Relaxed structures from a DFT study of the coincidence interface of C54 TiSi2(001) with N-terminated wurtzite AlN(000-1)

They can include metastable forms and reference structures, such as a clean host or a free molecule. Learned potentials proposed many of the starting structures, and made any amorphous part.

A slab (Al36N36Si56Ti28), relaxed in r2SCAN with the first 30 atoms held:
156
Lattice="9.5153 0 0 4.7153 8.2648 0 0 0 36.3899" pbc="T T F"
N 3.676 2.253 13.902
N 5.257 5.02 13.897
N 11.582 5.033 13.882
N 8.428 5.037 13.976
N 6.824 7.767 14.031
N 9.986 7.765 13.994
N 6.841 2.275 14.113
N 10.032 2.282 14.107
N 13.161 7.754 14.125
Al 2.185 3.245 14.532
Al 5.184 3.232 14.549
Al 3.673 5.826 14.536
Al 10.04 5.924 14.509
Al 3.707 0.455 14.56
Al 8.44 3.239 14.642
Al 6.824 5.908 14.551
Al 0.548 0.425 14.695
Al 6.831 0.415 14.659
Si 3.765 4.089 16.737
Si 3.748 1.201 17.018
Si 6.241 5.48 17.023
Si 10.752 5.456 17.028
Si 6.357 0.008 17.135
Ti 6.246 2.646 17.1
Si 8.569 3.918 17.132
Ti 13.298 6.858 17.147
Ti 10.914 2.659 17.156
Ti 8.534 6.824 17.162
Si 6.066 8.249 17.164
Si 8.64 1.272 17.271
N 0.523 0.433 6.977
N 3.696 0.432 7.011
N 6.868 0.432 6.984
N 2.095 3.187 7.026
N 5.269 3.186 7.024
N 8.44 3.187 6.989
N 3.668 5.943 7.026
N 6.84 5.942 7.016
N 10.011 5.942 7.032
Al 3.683 2.266 7.263
Al 6.857 2.264 7.258
Al 10.024 2.264 7.257
Al 5.255 5.021 7.263
Al 8.425 5.018 7.26
Al 11.598 5.021 7.266
Al 6.823 7.779 7.254
Al 10.001 7.78 7.259
Al 13.17 7.78 7.256
N 3.682 2.262 9.267
N 6.865 2.257 9.256
N 10.013 2.256 9.254
N 5.255 5.02 9.268
N 8.421 5.006 9.262
N 11.598 5.02 9.273
N 6.811 7.784 9.25
N 10.007 7.788 9.259
N 13.169 7.792 9.252
Al 3.69 0.425 9.624
Al 2.085 3.177 9.61
Al 5.276 3.179 9.612
Al 6.84 5.948 9.619
Al 10.004 5.946 9.603
Al 3.669 5.956 9.61
Al 0.517 0.434 9.667
Al 6.874 0.435 9.66
Al 8.438 3.176 9.655
N 0.517 0.436 11.649
N 3.69 0.418 11.584
N 6.878 0.436 11.648
N 2.082 3.177 11.577
N 5.283 3.176 11.579
N 8.44 3.177 11.64
N 3.67 5.962 11.577
N 6.847 5.953 11.579
N 10 5.951 11.566
Al 3.682 2.259 11.987
Al 5.26 5.024 11.983
Al 8.427 5.031 12.024
Al 11.592 5.028 11.959
Al 9.991 7.773 12.038
Al 6.85 2.27 12.082
Al 10.034 2.27 12.092
Al 6.828 7.773 12.072
Al 13.172 7.768 12.101
Ti 12.132 4.734 19.131
Ti 5.008 0.6 19.218
Si 2.697 1.997 19.224
Si 4.939 3.349 19.168
Ti 7.372 4.737 19.24
Si 5.034 6.124 19.221
Si 9.792 6.127 19.237
Si 7.398 1.991 19.273
Si 9.733 3.335 19.277
Si 7.309 7.479 19.258
Si 12.083 7.478 19.267
Ti 9.779 0.598 19.375
Si 5.049 2.014 21.348
Si 2.582 3.358 21.341
Ti 2.63 0.611 21.389
Ti 7.402 0.594 21.403
Si 9.792 2.015 21.433
Si 7.349 3.347 21.393
Ti 5 4.722 21.364
Ti 9.747 4.746 21.391
Si 7.401 6.129 21.392
Si 12.164 6.093 21.351
Si 4.952 7.435 21.426
Si 9.701 7.484 21.372
Si 1.419 1.274 23.527
Si 6.161 1.277 23.501
Ti 3.813 2.671 23.486
Ti 8.568 2.673 23.538
Si 6.209 4.06 23.512
Si 10.977 4.056 23.5
Si 3.779 5.407 23.496
Si 8.533 5.412 23.519
Ti 6.18 6.797 23.54
Ti 10.935 6.798 23.488
Si 8.577 8.197 23.503
Si 13.335 8.189 23.525
Si 3.777 1.277 25.615
Ti 6.195 2.653 25.635
Ti 10.953 2.684 25.639
Si 3.857 4.06 25.613
Si 10.887 5.408 25.613
Ti 8.55 6.817 25.637
Ti 13.309 6.783 25.637
Si 10.972 8.195 25.613
Si 8.572 1.254 25.658
Si 8.576 4.082 25.658
Si 6.171 5.385 25.656
Si 6.172 8.213 25.66
Ti 5.016 0.601 27.727
Ti 12.13 4.733 27.726
Si 2.668 2.037 27.78
Si 7.42 1.955 27.768
Si 4.962 3.296 27.776
Si 9.725 3.381 27.768
Si 5.019 6.086 27.767
Si 9.784 6.17 27.778
Si 12.076 7.43 27.779
Si 7.327 7.513 27.769
Ti 9.773 0.602 27.855
Ti 7.372 4.733 27.854
Ti 7.459 0.517 29.902
Ti 2.57 0.685 29.904
Si 9.78 2.214 29.91
Si 7.367 3.121 29.909
Si 2.563 3.476 29.949
Ti 5.059 4.65 29.901
Ti 9.688 4.817 29.902
Si 12.185 5.99 29.95
Si 7.378 6.345 29.907
Si 4.968 7.253 29.907
Si 5.07 1.858 29.951
Si 9.674 7.612 29.953

A periodic cell (Al36N36Si54Ti27), relaxed in r2SCAN with the first 30 atoms held:
153
Lattice="9.5153 0 0 4.7153 8.2648 0 1.3035 1.5472 25.1302" pbc="T T T"
Si 2.462 2.542 0.909
Si 4.938 3.933 1.195
Si 9.449 3.909 1.2
Si 7.16 7.919 1.19
Ti 4.943 1.099 1.272
Ti 9.611 1.112 1.328
Si 7.266 2.371 1.304
Ti 7.23 5.277 1.334
Ti 11.994 5.311 1.319
Si 4.763 6.702 1.336
Si 9.769 6.725 1.307
Si 12.052 7.99 1.443
N 3.676 2.253 23.204
N 5.257 5.02 23.2
N 11.582 5.033 23.184
N 8.428 5.037 23.279
N 6.824 7.767 23.334
N 9.986 7.765 23.297
N 6.841 2.275 23.416
N 10.032 2.282 23.409
N 13.161 7.754 23.427
Al 11.701 3.245 23.835
Al 13.188 5.826 23.838
Al 10.04 5.924 23.811
Al 5.184 3.232 23.851
Al 8.44 3.239 23.944
Al 6.824 5.908 23.853
Al 8.422 8.72 23.862
Al 11.546 8.679 23.961
Al 14.779 8.69 23.997
Si 3.638 1.792 3.341
Ti 10.833 3.181 3.292
Si 1.388 0.45 3.403
Si 6.093 0.44 3.446
Si 8.437 1.786 3.45
Ti 6.068 3.189 3.399
Si 3.725 4.579 3.393
Si 8.485 4.58 3.41
Si 6.007 5.929 3.432
Si 10.783 5.921 3.441
Ti 8.417 7.314 3.388
Ti 13.192 7.311 3.539
Si 3.736 0.464 5.522
Si 1.278 1.809 5.516
Si 6.033 1.798 5.548
Ti 3.692 3.172 5.526
Si 10.859 4.539 5.519
Si 8.393 5.937 5.548
Si 8.486 0.459 5.596
Ti 8.438 3.196 5.559
Si 6.091 4.576 5.556
Si 3.646 5.884 5.588
Ti 6.038 7.325 5.557
Ti 10.809 7.308 5.567
Ti 2.503 1.122 7.671
Ti 7.258 1.13 7.678
Si 4.911 2.531 7.677
Si 9.67 2.495 7.675
Si 2.455 3.836 7.67
Si 7.218 3.87 7.687
Ti 4.869 5.243 7.699
Ti 9.625 5.236 7.656
Si 7.269 6.646 7.685
Si 12.024 6.628 7.684
Si 4.823 7.986 7.7
Si 9.567 7.996 7.663
Ti 4.824 1.13 9.797
Ti 9.646 1.106 9.837
Si 2.553 2.535 9.832
Si 7.252 2.5 9.815
Si 4.808 3.824 9.838
Si 9.625 3.866 9.808
Ti 12.055 5.225 9.812
Ti 7.226 5.265 9.837
Si 4.878 6.647 9.842
Si 9.61 6.632 9.769
Si 7.189 7.988 9.826
Si 11.986 7.995 9.782
Si 10.819 5.899 11.789
Si 10.769 8.732 11.785
Si 8.335 1.767 11.918
Si 8.537 4.608 11.917
Ti 10.723 3.069 11.998
Ti 6.144 3.322 11.983
Si 6.02 6.053 12.008
Ti 8.422 7.297 11.988
Ti 13.16 7.34 12.004
Si 6.054 8.59 12.016
Si 3.584 1.801 12.108
Si 3.752 4.507 12.189
Ti 8.42 3.18 14.019
Si 7.285 5.561 14.006
Ti 9.842 5.823 13.998
Ti 11.759 8.845 13.992
Si 14.325 9.092 14.014
Si 12.554 5.949 14.14
Si 9.076 8.71 14.123
Si 5.529 2.608 14.232
Si 11.4 3.767 14.224
N 6.795 5.927 15.802
N 5.286 8.714 15.811
N 2.113 3.226 15.945
N 5.253 3.151 15.941
N 13.166 5.941 15.888
N 8.443 8.712 15.873
N 8.456 3.176 16.076
N 9.966 5.969 16.111
N 11.651 8.655 16.089
Al 5.236 5.013 16.405
Al 6.845 7.768 16.357
Al 6.907 2.215 16.523
Al 3.666 2.261 16.487
Al 10.032 2.261 16.489
Al 8.41 5.009 16.484
Al 11.554 5.074 16.54
Al 10.052 7.78 16.524
Al 13.23 7.778 16.482
N 5.253 5.014 18.324
N 6.832 7.773 18.297
N 10.047 2.245 18.387
N 3.676 2.261 18.375
N 6.857 2.261 18.42
N 8.394 5.018 18.403
N 11.609 5.024 18.422
N 10.001 7.801 18.424
N 13.221 7.769 18.387
Al 5.279 3.178 18.924
Al 8.441 3.179 18.94
Al 11.607 3.179 18.945
Al 6.831 5.949 18.915
Al 13.203 5.948 18.937
Al 9.985 5.953 18.907
Al 8.404 8.683 18.931
Al 11.608 8.693 18.948
Al 14.782 8.687 18.964
N 5.28 3.18 20.82
N 11.6 3.177 20.83
N 9.999 5.949 20.81
N 6.836 5.958 20.813
N 13.194 5.958 20.825
N 8.398 8.684 20.825
N 8.447 3.175 20.87
N 11.605 8.695 20.88
N 14.76 8.698 20.882
Al 3.683 2.259 21.344
Al 5.261 5.023 21.343
Al 11.591 5.03 21.316
Al 6.858 2.267 21.44
Al 8.426 5.028 21.371
Al 6.828 7.773 21.43
Al 9.998 7.773 21.383
Al 10.033 2.268 21.455
Al 13.18 7.77 21.464

A slab (Al36N36Si56Ti28, net moment 5 μB), relaxed in r2SCAN with the first 30 atoms held:
156
Lattice="9.5153 0 0 4.7153 8.2648 0 0 0 36.3899" pbc="T T F"
N 3.676 2.253 13.902
N 5.257 5.02 13.897
N 11.582 5.033 13.882
N 8.428 5.037 13.976
N 6.824 7.767 14.031
N 9.986 7.765 13.994
N 6.841 2.275 14.113
N 10.032 2.282 14.107
N 13.161 7.754 14.125
Al 2.185 3.245 14.532
Al 5.184 3.232 14.549
Al 3.673 5.826 14.536
Al 10.04 5.924 14.509
Al 3.707 0.455 14.56
Al 8.44 3.239 14.642
Al 6.824 5.908 14.551
Al 0.548 0.425 14.695
Al 6.831 0.415 14.659
Si 3.765 4.089 16.737
Si 3.748 1.201 17.018
Si 6.241 5.48 17.023
Si 10.752 5.456 17.028
Si 6.357 0.008 17.135
Ti 6.246 2.646 17.1
Si 8.569 3.918 17.132
Ti 13.298 6.858 17.147
Ti 10.914 2.659 17.156
Ti 8.534 6.824 17.162
Si 6.066 8.249 17.164
Si 8.64 1.272 17.271
N 6.867 0.433 6.843
N 0.523 0.432 6.899
N 3.699 0.435 6.917
N 2.096 3.188 6.893
N 5.269 3.185 6.909
N 8.435 3.187 6.909
N 3.669 5.939 6.923
N 6.84 5.94 6.882
N 10.011 5.942 6.917
Al 6.82 2.22 7.208
Al 3.666 2.32 7.217
Al 10.074 2.297 7.231
Al 5.311 5.009 7.215
Al 11.562 4.981 7.217
Al 8.409 5.07 7.211
Al 6.826 7.717 7.226
Al 10.057 7.769 7.208
Al 13.114 7.81 7.225
N 3.692 2.241 9.188
N 9.993 2.245 9.177
N 6.875 2.273 9.18
N 5.231 5.022 9.188
N 8.43 4.986 9.186
N 11.614 5.04 9.192
N 6.814 7.809 9.172
N 9.984 7.79 9.182
N 13.189 7.775 9.173
Al 6.871 0.437 9.617
Al 2.09 3.178 9.566
Al 5.276 3.178 9.608
Al 6.838 5.943 9.573
Al 10.004 5.946 9.597
Al 0.516 0.434 9.695
Al 3.692 0.427 9.668
Al 8.434 3.175 9.689
Al 3.67 5.953 9.662
N 2.079 3.176 11.536
N 6.846 5.955 11.538
N 10.001 5.951 11.542
N 0.515 0.435 11.637
N 3.689 0.417 11.584
N 6.879 0.434 11.608
N 5.283 3.176 11.557
N 8.44 3.175 11.634
N 3.67 5.964 11.578
Al 3.68 2.264 12
Al 5.266 5.023 11.997
Al 8.425 5.036 12.034
Al 11.588 5.023 11.975
Al 6.847 2.266 12.098
Al 10.038 2.273 12.113
Al 6.828 7.767 12.09
Al 9.996 7.771 12.051
Al 13.167 7.772 12.127
Ti 12.135 4.733 19.129
Ti 5.008 0.6 19.217
Si 2.697 1.997 19.225
Si 4.94 3.346 19.169
Ti 7.373 4.737 19.238
Si 5.035 6.126 19.222
Si 9.793 6.128 19.237
Si 7.399 1.992 19.274
Si 9.735 3.335 19.277
Si 7.309 7.478 19.259
Si 12.084 7.476 19.268
Ti 9.78 0.598 19.374
Si 5.05 2.013 21.348
Si 2.584 3.358 21.34
Ti 2.632 0.611 21.388
Ti 7.404 0.594 21.402
Si 9.794 2.014 21.432
Si 7.35 3.347 21.392
Ti 5.002 4.722 21.363
Ti 9.748 4.746 21.39
Si 7.402 6.128 21.391
Si 12.165 6.092 21.35
Si 4.953 7.435 21.425
Si 9.703 7.485 21.372
Si 1.421 1.275 23.526
Si 6.163 1.277 23.5
Ti 3.814 2.671 23.486
Ti 8.569 2.674 23.537
Si 6.211 4.06 23.512
Si 10.979 4.057 23.499
Si 3.78 5.408 23.495
Si 8.535 5.412 23.519
Ti 6.182 6.797 23.54
Ti 10.937 6.798 23.488
Si 8.579 8.197 23.503
Si 13.336 8.19 23.524
Si 3.779 1.277 25.615
Ti 6.197 2.654 25.634
Ti 10.954 2.684 25.638
Si 3.859 4.06 25.613
Si 10.889 5.408 25.612
Ti 8.552 6.817 25.636
Ti 13.311 6.784 25.636
Si 10.974 8.195 25.612
Si 8.574 1.254 25.658
Si 8.578 4.083 25.657
Si 6.173 5.385 25.656
Si 6.174 8.213 25.66
Ti 5.018 0.602 27.727
Ti 12.132 4.734 27.726
Si 2.671 2.038 27.779
Si 7.422 1.956 27.767
Si 4.963 3.298 27.775
Si 9.727 3.38 27.768
Si 5.021 6.088 27.766
Si 9.786 6.171 27.777
Si 12.078 7.43 27.778
Si 7.33 7.513 27.768
Ti 9.775 0.603 27.854
Ti 7.374 4.734 27.854
Ti 7.461 0.519 29.901
Ti 2.571 0.685 29.903
Si 5.071 1.86 29.949
Si 9.781 2.214 29.911
Si 7.372 3.122 29.909
Si 2.563 3.478 29.949
Ti 5.062 4.651 29.9
Ti 9.689 4.817 29.9
Si 7.378 6.346 29.908
Si 4.97 7.255 29.908
Si 12.19 5.989 29.951
Si 9.675 7.612 29.952

A periodic cell (Al72N72Si54Ti27), relaxed in r2SCAN with the first 30 atoms held:
225
Lattice="9.5153 0 0.0014 4.7153 8.2648 0.002 1.3086 1.5526 34.9575" pbc="T T T"
Si 2.462 2.542 0.908
Si 4.938 3.933 1.194
Si 9.449 3.909 1.199
Si 7.16 7.919 1.19
Ti 4.943 1.099 1.272
Ti 9.611 1.112 1.329
Si 7.266 2.372 1.304
Ti 7.23 5.277 1.334
Ti 11.995 5.312 1.32
Si 4.763 6.703 1.335
Si 9.77 6.726 1.307
Si 12.053 7.99 1.442
N 3.685 2.264 33.032
N 5.267 5.031 33.027
N 11.592 5.043 33.011
N 8.438 5.047 33.106
N 9.995 7.775 33.124
N 6.85 2.286 33.243
N 10.042 2.293 33.236
N 6.834 7.777 33.161
N 13.171 7.764 33.255
Al 10.05 5.934 33.639
Al 5.194 3.243 33.679
Al 11.71 3.256 33.663
Al 13.198 5.837 33.667
Al 6.834 5.918 33.681
Al 8.432 8.731 33.692
Al 8.45 3.25 33.771
Al 11.556 8.69 33.79
Al 14.789 8.701 33.828
Si 3.639 1.793 3.341
Ti 10.834 3.181 3.293
Si 1.389 0.45 3.4
Si 6.093 0.441 3.443
Si 8.438 1.787 3.449
Ti 6.069 3.19 3.399
Si 3.726 4.579 3.393
Si 8.486 4.58 3.409
Si 6.008 5.929 3.431
Si 10.784 5.922 3.44
Ti 8.418 7.314 3.387
Ti 13.193 7.311 3.54
Si 3.738 0.465 5.52
Si 1.28 1.81 5.515
Si 6.036 1.799 5.548
Ti 3.694 3.172 5.526
Si 10.861 4.539 5.518
Si 8.395 5.938 5.547
Si 8.488 0.459 5.594
Ti 8.44 3.196 5.559
Si 6.093 4.576 5.556
Si 3.649 5.885 5.588
Ti 6.04 7.325 5.557
Ti 10.811 7.308 5.567
Ti 2.505 1.122 7.67
Ti 7.261 1.13 7.679
Si 4.913 2.531 7.678
Si 9.672 2.495 7.675
Si 2.457 3.836 7.668
Si 7.22 3.87 7.687
Ti 4.871 5.244 7.699
Ti 9.627 5.236 7.655
Si 7.271 6.646 7.685
Si 12.025 6.628 7.684
Si 4.825 7.986 7.7
Si 9.569 7.997 7.662
Ti 4.829 1.129 9.799
Ti 9.65 1.107 9.839
Si 2.557 2.536 9.831
Si 7.256 2.5 9.815
Si 4.813 3.824 9.838
Si 9.628 3.866 9.807
Ti 12.061 5.223 9.812
Ti 7.229 5.267 9.837
Si 4.879 6.647 9.844
Si 9.613 6.633 9.766
Si 7.191 7.988 9.824
Si 11.989 7.994 9.784
Si 10.824 5.899 11.783
Si 10.776 8.731 11.79
Si 8.341 1.771 11.92
Si 8.542 4.612 11.917
Ti 10.727 3.072 12
Ti 6.149 3.326 11.98
Si 6.025 6.056 12.01
Ti 8.425 7.299 11.984
Ti 13.164 7.343 12.008
Si 6.059 8.593 12.015
Si 3.587 1.794 12.102
Si 3.757 4.503 12.198
Si 9.62 0.836 14.018
Ti 8.426 3.185 14.021
Si 7.297 5.57 14.005
Ti 9.854 5.841 13.993
Ti 11.771 8.857 13.997
Si 12.566 5.96 14.14
Si 9.092 8.718 14.121
Si 5.546 2.62 14.233
Si 11.41 3.783 14.219
N 6.808 5.938 15.801
N 5.3 8.723 15.818
N 2.128 3.239 15.938
N 5.263 3.165 15.938
N 3.663 5.949 15.884
N 8.455 8.724 15.874
N 8.469 3.189 16.083
N 9.981 5.978 16.104
N 11.663 8.665 16.104
Al 5.248 5.024 16.405
Al 6.862 7.776 16.357
Al 6.915 2.23 16.52
Al 3.678 2.273 16.485
Al 10.05 2.275 16.485
Al 8.425 5.025 16.483
Al 11.567 5.085 16.54
Al 10.06 7.787 16.522
Al 13.243 7.784 16.481
N 5.266 5.025 18.324
N 6.854 7.779 18.298
N 3.689 2.274 18.374
N 6.862 2.278 18.418
N 10.07 2.262 18.384
N 8.41 5.039 18.403
N 11.623 5.034 18.421
N 10.007 7.804 18.424
N 13.237 7.768 18.386
Al 5.283 3.197 18.933
Al 8.456 3.198 18.915
Al 3.701 5.945 18.949
Al 6.842 5.955 18.922
Al 10.005 5.959 18.924
Al 5.287 8.695 18.939
Al 8.42 8.702 18.937
Al 11.616 8.7 18.919
Al 2.117 3.197 18.957
N 2.116 3.197 20.85
N 5.279 3.202 20.835
N 8.465 3.195 20.83
N 3.693 5.948 20.845
N 6.844 5.958 20.829
N 10.025 5.951 20.836
N 5.271 8.704 20.839
N 8.418 8.708 20.84
N 11.613 8.7 20.834
Al 3.701 2.276 21.399
Al 6.877 2.274 21.373
Al 10.045 2.276 21.391
Al 5.273 5.031 21.404
Al 8.441 5.031 21.377
Al 11.613 5.035 21.39
Al 6.846 7.784 21.406
Al 10.019 7.786 21.377
Al 13.195 7.786 21.389
N 3.7 2.275 23.3
N 6.87 2.276 23.284
N 10.042 2.274 23.294
N 5.271 5.029 23.303
N 8.438 5.031 23.288
N 11.613 5.032 23.297
N 6.843 7.783 23.303
N 10.014 7.787 23.287
N 13.189 7.785 23.292
Al 8.453 3.195 23.841
Al 10.023 5.952 23.843
Al 11.599 8.706 23.841
Al 5.286 3.192 23.85
Al 11.625 3.196 23.85
Al 6.856 5.949 23.854
Al 13.197 5.952 23.852
Al 8.429 8.704 23.852
Al 14.769 8.706 23.853
N 8.454 3.195 25.745
N 11.6 8.707 25.746
N 5.286 3.194 25.756
N 11.625 3.196 25.756
N 6.856 5.951 25.757
N 10.025 5.953 25.752
N 13.198 5.954 25.757
N 8.427 8.705 25.756
N 14.769 8.707 25.752
Al 3.699 2.275 26.305
Al 6.875 2.273 26.306
Al 10.037 2.274 26.306
Al 5.271 5.031 26.305
Al 8.442 5.026 26.305
Al 11.613 5.032 26.303
Al 6.838 7.789 26.305
Al 10.019 7.79 26.304
Al 13.185 7.793 26.306
N 3.696 2.273 28.21
N 6.875 2.27 28.21
N 10.031 2.27 28.211
N 5.268 5.03 28.21
N 8.438 5.021 28.209
N 11.611 5.031 28.208
N 6.83 7.79 28.208
N 10.018 7.792 28.209
N 13.183 7.796 28.21
Al 10.018 5.955 28.746
Al 5.29 3.188 28.752
Al 8.451 3.187 28.782
Al 11.613 3.188 28.751
Al 6.855 5.956 28.753
Al 13.196 5.964 28.751
Al 8.42 8.698 28.758
Al 11.602 8.709 28.788
Al 14.761 8.708 28.792
N 11.609 3.187 30.648
N 6.858 5.961 30.65
N 10.014 5.959 30.639
N 13.197 5.971 30.648
N 5.295 3.185 30.65
N 8.451 3.186 30.703
N 8.419 8.693 30.656
N 11.605 8.711 30.712
N 14.759 8.71 30.715
Al 11.606 5.037 31.145
Al 3.694 2.269 31.166
Al 5.272 5.033 31.162
Al 8.439 5.038 31.206
Al 6.838 7.784 31.246
Al 10.005 7.784 31.218
Al 6.864 2.279 31.277
Al 10.043 2.279 31.28
Al 13.184 7.78 31.29

A slab (Al72N72Si56Ti28, net moment 5.7 μB), relaxed in r2SCAN with the first 30 atoms held:
228
Lattice="9.5153 0 0 4.7153 8.2648 0 0 0 46.0479" pbc="T T F"
N 11.582 5.033 23.54
N 3.676 2.253 23.56
N 5.257 5.02 23.555
N 8.428 5.037 23.634
N 6.824 7.767 23.689
N 9.986 7.765 23.652
N 6.841 2.275 23.771
N 10.032 2.282 23.765
N 13.161 7.754 23.783
Al 3.707 0.455 24.218
Al 2.185 3.245 24.19
Al 5.184 3.232 24.207
Al 3.673 5.826 24.194
Al 6.824 5.908 24.209
Al 10.04 5.924 24.167
Al 6.831 0.415 24.317
Al 8.44 3.239 24.3
Al 0.548 0.425 24.353
Si 3.765 4.089 26.395
Si 3.748 1.201 26.676
Si 6.241 5.48 26.681
Si 10.752 5.456 26.686
Si 6.357 0.008 26.793
Ti 6.246 2.646 26.758
Ti 10.914 2.659 26.814
Si 8.569 3.918 26.79
Ti 8.534 6.824 26.82
Ti 13.298 6.858 26.805
Si 6.066 8.249 26.822
Si 8.64 1.272 26.929
N 6.868 0.432 6.666
N 2.096 3.186 6.665
N 6.839 5.941 6.665
N 0.524 0.431 6.751
N 3.696 0.432 6.751
N 5.268 3.186 6.751
N 8.439 3.187 6.751
N 3.668 5.942 6.75
N 10.012 5.941 6.751
Al 6.855 2.199 7.072
Al 3.625 2.299 7.071
Al 10.084 2.299 7.071
Al 11.599 4.954 7.071
Al 5.312 5.055 7.071
Al 8.368 5.055 7.071
Al 6.827 7.709 7.071
Al 10.055 7.809 7.072
Al 13.112 7.809 7.071
N 3.699 2.254 9.016
N 6.853 2.286 9.017
N 10.006 2.255 9.017
N 5.234 5.01 9.016
N 8.443 5.009 9.017
N 11.596 5.041 9.016
N 6.825 7.796 9.017
N 9.978 7.764 9.017
N 13.187 7.764 9.017
Al 0.522 0.43 9.536
Al 3.694 0.431 9.537
Al 6.865 0.43 9.475
Al 2.094 3.186 9.476
Al 5.265 3.186 9.536
Al 8.437 3.185 9.537
Al 3.665 5.94 9.537
Al 6.837 5.94 9.476
Al 10.009 5.94 9.536
N 6.867 0.431 11.418
N 2.096 3.187 11.419
N 6.839 5.941 11.419
N 0.524 0.431 11.451
N 3.696 0.432 11.451
N 5.267 3.187 11.451
N 8.439 3.187 11.451
N 3.667 5.941 11.451
N 10.011 5.941 11.451
Al 3.679 2.269 11.962
Al 6.854 2.261 11.96
Al 10.031 2.269 11.96
Al 5.259 5.023 11.962
Al 8.422 5.024 11.962
Al 11.598 5.016 11.963
Al 6.827 7.771 11.961
Al 10.002 7.778 11.961
Al 13.166 7.778 11.96
N 3.678 2.267 13.884
N 6.853 2.262 13.88
N 10.028 2.267 13.88
N 5.256 5.022 13.884
N 8.422 5.022 13.883
N 11.596 5.017 13.885
N 6.825 7.771 13.882
N 9.999 7.776 13.882
N 13.165 7.776 13.88
Al 0.522 0.431 14.398
Al 3.694 0.43 14.402
Al 6.866 0.431 14.407
Al 2.093 3.185 14.412
Al 5.266 3.185 14.404
Al 8.438 3.185 14.399
Al 3.666 5.941 14.403
Al 6.838 5.941 14.411
Al 10.009 5.941 14.404
N 0.523 0.432 16.317
N 3.695 0.431 16.325
N 6.869 0.432 16.323
N 2.094 3.185 16.332
N 5.269 3.185 16.327
N 8.439 3.185 16.319
N 3.668 5.943 16.327
N 6.84 5.942 16.33
N 10.01 5.942 16.328
Al 3.684 2.264 16.848
Al 6.859 2.264 16.848
Al 10.021 2.262 16.848
Al 5.255 5.021 16.848
Al 8.426 5.016 16.847
Al 11.599 5.022 16.848
Al 6.822 7.78 16.846
Al 10.002 7.78 16.847
Al 13.171 7.782 16.848
N 3.682 2.263 18.77
N 6.861 2.26 18.769
N 10.017 2.259 18.769
N 5.254 5.02 18.77
N 8.424 5.011 18.768
N 11.597 5.021 18.77
N 6.816 7.781 18.766
N 10.004 7.782 18.768
N 13.169 7.785 18.768
Al 0.517 0.433 19.316
Al 3.691 0.423 19.285
Al 6.873 0.434 19.311
Al 2.085 3.178 19.278
Al 5.276 3.179 19.281
Al 8.438 3.177 19.309
Al 6.841 5.947 19.282
Al 10.004 5.945 19.275
Al 3.668 5.954 19.279
N 3.691 0.418 21.198
N 2.082 3.177 21.191
N 5.283 3.176 21.194
N 8.439 3.176 21.247
N 10.002 5.949 21.183
N 3.67 5.961 21.191
N 6.847 5.951 21.194
N 0.516 0.435 21.256
N 6.877 0.436 21.254
Al 3.682 2.259 21.681
Al 5.26 5.023 21.677
Al 8.427 5.029 21.72
Al 11.594 5.027 21.66
Al 9.993 7.774 21.732
Al 6.852 2.269 21.786
Al 10.032 2.269 21.79
Al 6.827 7.774 21.761
Al 13.172 7.77 21.799
Si 4.941 3.339 28.83
Ti 12.136 4.729 28.783
Ti 5.006 0.596 28.873
Si 2.695 1.995 28.885
Si 7.399 1.99 28.933
Si 9.737 3.331 28.936
Ti 7.372 4.735 28.894
Si 5.033 6.127 28.882
Si 9.791 6.127 28.894
Si 7.307 7.473 28.918
Si 12.085 7.471 28.926
Ti 9.78 0.594 29.03
Ti 2.63 0.608 31.047
Si 5.049 2.009 31.005
Si 7.348 3.343 31.049
Si 2.583 3.355 30.997
Ti 5.001 4.718 31.021
Ti 9.747 4.743 31.047
Si 7.401 6.125 31.047
Si 12.163 6.087 31.007
Si 9.701 7.482 31.03
Ti 7.402 0.59 31.06
Si 9.792 2.011 31.09
Si 4.951 7.432 31.083
Ti 3.812 2.666 33.143
Ti 10.934 6.793 33.145
Si 1.419 1.27 33.183
Si 6.161 1.272 33.158
Ti 8.567 2.669 33.195
Si 6.209 4.056 33.169
Si 10.976 4.052 33.156
Si 3.778 5.403 33.152
Si 8.532 5.407 33.176
Ti 6.179 6.792 33.197
Si 8.577 8.192 33.16
Si 13.333 8.184 33.181
Si 8.57 1.249 35.315
Si 3.775 1.273 35.272
Ti 6.194 2.649 35.291
Ti 10.95 2.679 35.295
Si 3.855 4.055 35.27
Si 8.574 4.079 35.314
Si 6.17 5.38 35.313
Si 10.886 5.403 35.269
Ti 8.549 6.812 35.293
Ti 13.307 6.778 35.293
Si 6.17 8.208 35.317
Si 10.97 8.19 35.27
Ti 5.014 0.597 37.384
Si 2.667 2.033 37.436
Si 7.418 1.951 37.424
Si 4.959 3.292 37.432
Si 9.723 3.374 37.425
Ti 12.128 4.728 37.383
Si 5.017 6.082 37.423
Si 9.782 6.165 37.433
Si 12.074 7.425 37.435
Si 7.326 7.508 37.425
Ti 9.771 0.597 37.511
Ti 7.371 4.728 37.511
Ti 7.458 0.513 39.558
Ti 2.568 0.68 39.56
Si 5.068 1.856 39.606
Si 9.777 2.207 39.569
Si 7.366 3.116 39.567
Si 2.557 3.472 39.607
Ti 5.056 4.645 39.558
Ti 9.683 4.811 39.556
Si 12.184 5.984 39.608
Si 7.373 6.341 39.565
Si 4.966 7.249 39.565
Si 9.671 7.606 39.608
